Relaxed structures from a DFT study of a free-standing (-201) film of 6 cation layers cut from β (C2/m) Ga2O3; indexed on a 12.2 × 3.0 × 5.8 Å cell, 2×1 cell, with 6 H2O taken up on each face per 45 Å² cell

They can include metastable forms, forms that only their symmetry keeps from distorting, and reference structures, such as a clean host or a free molecule. Many lattices were held, and may come from another functional. Learned potentials proposed many of the starting structures, and made any amorphous part.

A film (24 Ga, 24 H and 48 O atoms), relaxed in r2SCAN+rVV10:
96
Lattice="6.0842 0 0 1.521 7.3714 0 0 0 34.3" pbc="T T F"
H 3.446 6.874 6.982
H 6.487 6.875 6.981
O 4.337 6.838 7.357
O 7.378 6.839 7.356
H 1.319 5.992 7.879
H 4.362 5.992 7.88
H 3.039 0.806 8.353
H 6.082 0.805 8.353
H 2.265 4.168 8.514
H 5.311 4.17 8.515
O 1.441 4.595 8.794
O 4.485 4.594 8.794
H 0.899 1.988 8.88
H 3.937 1.993 8.879
O 3.066 1.579 8.977
O 6.11 1.577 8.978
H 3.043 1.051 10.495
H 6.085 1.051 10.495
Ga 1.523 4.927 10.607
Ga 4.566 4.927 10.606
O 3.047 5.892 11.033
O 6.089 5.892 11.033
O 3.042 0.878 11.488
O 6.084 0.878 11.488
O 1.524 3.316 11.498
O 4.566 3.316 11.499
Ga 3.045 7.26 12.429
Ga 6.087 7.26 12.43
Ga 3.044 2.626 12.475
Ga 6.086 2.626 12.475
O 1.524 6.577 13.425
O 4.566 6.577 13.425
O 1.522 1.627 13.487
O 4.564 1.627 13.487
O 3.045 4.094 13.728
O 6.087 4.094 13.728
Ga 1.524 4.956 14.284
Ga 4.566 4.956 14.284
Ga 1.522 1.493 15.343
Ga 4.564 1.493 15.343
O 3.043 2.35 15.937
O 6.085 2.35 15.937
O 1.524 4.799 16.145
O 4.566 4.799 16.145
O 3.044 7.185 16.092
O 6.086 7.185 16.092
Ga 1.522 6.546 17.134
Ga 4.564 6.546 17.134
Ga 3.046 3.841 17.171
Ga 6.088 3.841 17.171
O 1.524 3.202 18.212
O 4.566 3.202 18.212
O 3.045 5.588 18.161
O 6.087 5.588 18.161
O 3.045 0.666 18.368
O 6.087 0.666 18.368
Ga 1.524 1.523 18.963
Ga 4.566 1.523 18.963
Ga 3.044 5.432 20.021
Ga 6.086 5.432 20.021
O 1.523 6.294 20.579
O 4.565 6.294 20.579
O 1.524 1.389 20.819
O 4.567 1.389 20.819
O 3.044 3.811 20.88
O 6.086 3.811 20.88
Ga 3.045 0.389 21.834
Ga 6.087 0.389 21.833
Ga 1.523 3.127 21.874
Ga 4.565 3.127 21.874
O 3.047 2.138 22.817
O 6.089 2.138 22.817
O 3.044 7.07 22.809
O 6.086 7.07 22.809
O 1.52 4.493 23.272
O 4.562 4.493 23.272
Ga 3.043 5.457 23.7
Ga 6.085 5.458 23.7
H 3.046 1.964 23.81
H 6.088 1.963 23.809
O 3.019 1.433 25.323
O 6.065 1.429 25.325
H 2.144 1.024 25.418
H 5.194 1.013 25.421
O 3.127 5.788 25.512
O 6.166 5.79 25.512
H 2.305 6.217 25.793
H 5.34 6.212 25.791
H 3.047 2.205 25.949
H 6.088 2.202 25.949
H 3.247 4.39 26.423
H 6.288 4.39 26.421
O 3.272 3.542 26.945
O 6.313 3.542 26.942
H 1.12 3.506 27.318
H 4.164 3.505 27.319

A film (24 Ga, 24 H and 48 O atoms), relaxed in r2SCAN+rVV10:
96
Lattice="6.0842 0 0 1.521 7.3714 0 0 0 34.4" pbc="T T F"
H 3.453 6.882 7.004
H 6.496 6.882 7.001
O 4.345 6.846 7.38
O 7.388 6.845 7.376
H 1.329 5.997 7.896
H 4.371 5.997 7.899
H 3.048 0.814 8.37
H 6.09 0.812 8.371
H 2.27 4.169 8.527
H 5.318 4.173 8.528
O 1.447 4.598 8.806
O 4.492 4.597 8.806
H 0.907 1.995 8.899
H 3.943 2.004 8.897
O 3.072 1.589 8.994
O 6.117 1.585 8.995
H 3.047 1.057 10.508
H 6.089 1.056 10.508
Ga 1.528 4.932 10.618
Ga 4.57 4.932 10.618
O 3.051 5.896 11.045
O 6.093 5.896 11.045
O 3.045 0.882 11.501
O 6.087 0.881 11.501
O 1.527 3.32 11.51
O 4.569 3.32 11.51
Ga 3.048 7.264 12.442
Ga 6.09 7.264 12.442
Ga 3.047 2.63 12.486
Ga 6.089 2.63 12.486
O 1.528 6.58 13.438
O 4.57 6.58 13.438
O 1.526 1.63 13.499
O 4.568 1.63 13.499
O 3.049 4.097 13.74
O 6.091 4.097 13.74
Ga 1.528 4.959 14.298
Ga 4.57 4.959 14.298
Ga 1.527 1.496 15.356
Ga 4.569 1.496 15.356
O 3.048 2.353 15.951
O 6.09 2.353 15.95
O 3.048 7.189 16.108
O 6.09 7.189 16.109
O 1.528 4.803 16.159
O 4.57 4.802 16.159
Ga 3.05 3.844 17.186
Ga 6.092 3.844 17.185
Ga 1.527 6.549 17.15
Ga 4.569 6.549 17.15
O 1.528 3.206 18.227
O 4.571 3.205 18.229
O 3.049 5.591 18.176
O 6.091 5.589 18.176
O 3.049 0.669 18.385
O 6.092 0.669 18.384
Ga 1.528 1.527 18.978
Ga 4.571 1.525 18.978
Ga 3.05 5.434 20.037
Ga 6.09 5.429 20.036
O 1.526 6.293 20.59
O 4.572 6.296 20.593
O 1.525 1.393 20.833
O 4.571 1.39 20.836
O 3.047 3.813 20.895
O 6.091 3.813 20.907
Ga 3.049 0.392 21.849
Ga 6.09 0.39 21.84
Ga 1.53 3.128 21.898
Ga 4.564 3.127 21.894
O 3.045 2.139 22.831
O 6.09 2.136 22.84
O 3.047 7.071 22.812
O 6.093 7.071 22.828
O 1.534 4.496 23.301
O 4.567 4.493 23.29
Ga 3.05 5.468 23.721
Ga 6.087 5.456 23.714
H 6.096 1.941 23.823
H 3.065 1.975 23.834
O 3.182 1.503 25.326
H 0.766 0.756 25.426
H 4.095 1.171 25.375
O 6.078 1.339 25.353
O 5.969 5.747 25.531
O 3.013 5.892 25.518
H 3.887 6.255 25.744
H 6.695 6.315 25.825
H 3.159 2.283 25.936
H 6.221 2.101 25.981
H 6.177 4.306 26.426
H 3.094 4.489 26.459
O 6.269 3.468 26.949
O 3.125 3.641 26.979
H 1.087 3.503 27.303
H 3.996 3.632 27.399

A film (24 Ga, 24 H and 48 O atoms), relaxed in r2SCAN+rVV10:
96
Lattice="6.0842 0 0 1.521 7.3714 0 0 0 34.4" pbc="T T F"
H 6.24 6.756 7.002
H 3.107 6.82 7.057
O 7.119 6.772 7.403
O 4.014 6.857 7.398
H 7.2 5.933 7.933
H 4.138 6.025 7.921
H 2.575 0.793 8.426
H 5.627 0.744 8.452
H 5.177 4.124 8.536
H 2.414 4.365 8.589
O 1.51 4.594 8.863
O 4.436 4.651 8.866
O 2.723 1.535 9.074
O 5.637 1.507 9.085
H 4.711 1.805 9.118
H 1.921 2.079 9.067
H 2.942 1.019 10.576
H 5.974 1.023 10.567
Ga 1.532 4.922 10.673
Ga 4.569 4.924 10.685
O 3.052 5.881 11.128
O 6.096 5.877 11.114
O 3.038 0.862 11.565
O 6.08 0.864 11.561
O 1.53 3.303 11.559
O 4.571 3.3 11.554
Ga 3.048 2.616 12.541
Ga 6.091 2.615 12.536
Ga 3.048 7.249 12.514
Ga 6.093 7.248 12.51
O 1.528 6.57 13.51
O 4.574 6.569 13.508
O 1.519 1.619 13.558
O 4.56 1.62 13.557
O 3.05 4.084 13.794
O 6.091 4.083 13.792
Ga 1.528 4.942 14.357
Ga 4.572 4.943 14.358
Ga 1.52 1.484 15.415
Ga 4.562 1.484 15.413
O 3.041 2.343 16.007
O 6.083 2.343 16.007
O 1.524 4.79 16.218
O 4.567 4.791 16.218
O 3.044 7.178 16.17
O 6.086 7.179 16.17
Ga 3.045 3.832 17.245
Ga 6.087 3.832 17.245
Ga 1.523 6.539 17.21
Ga 4.565 6.539 17.21
O 3.046 5.579 18.236
O 6.088 5.579 18.236
O 1.524 3.193 18.286
O 4.566 3.193 18.286
O 3.046 0.658 18.446
O 6.089 0.658 18.446
Ga 1.526 1.515 19.04
Ga 4.568 1.515 19.04
Ga 3.047 5.425 20.097
Ga 6.089 5.425 20.097
O 1.526 6.287 20.655
O 4.568 6.287 20.655
O 1.528 1.382 20.897
O 4.57 1.382 20.897
O 3.047 3.804 20.958
O 6.089 3.804 20.958
Ga 3.048 0.382 21.91
Ga 6.09 0.382 21.91
Ga 1.526 3.12 21.953
Ga 4.568 3.12 21.953
O 3.05 2.131 22.895
O 6.092 2.131 22.895
O 3.047 7.063 22.886
O 6.089 7.063 22.886
O 1.523 4.487 23.351
O 4.565 4.487 23.351
Ga 3.046 5.451 23.778
Ga 6.088 5.451 23.778
H 3.049 1.958 23.887
H 6.091 1.957 23.887
O 3.025 1.429 25.403
O 6.068 1.427 25.404
H 2.152 1.019 25.501
H 5.196 1.013 25.502
O 3.129 5.784 25.59
O 6.17 5.784 25.59
H 2.307 6.212 25.87
H 5.345 6.208 25.87
H 3.054 2.202 26.028
H 6.095 2.199 26.029
H 3.253 4.387 26.503
H 6.294 4.385 26.502
O 3.28 3.539 27.024
O 6.321 3.538 27.024
H 1.129 3.503 27.398
H 4.172 3.503 27.398
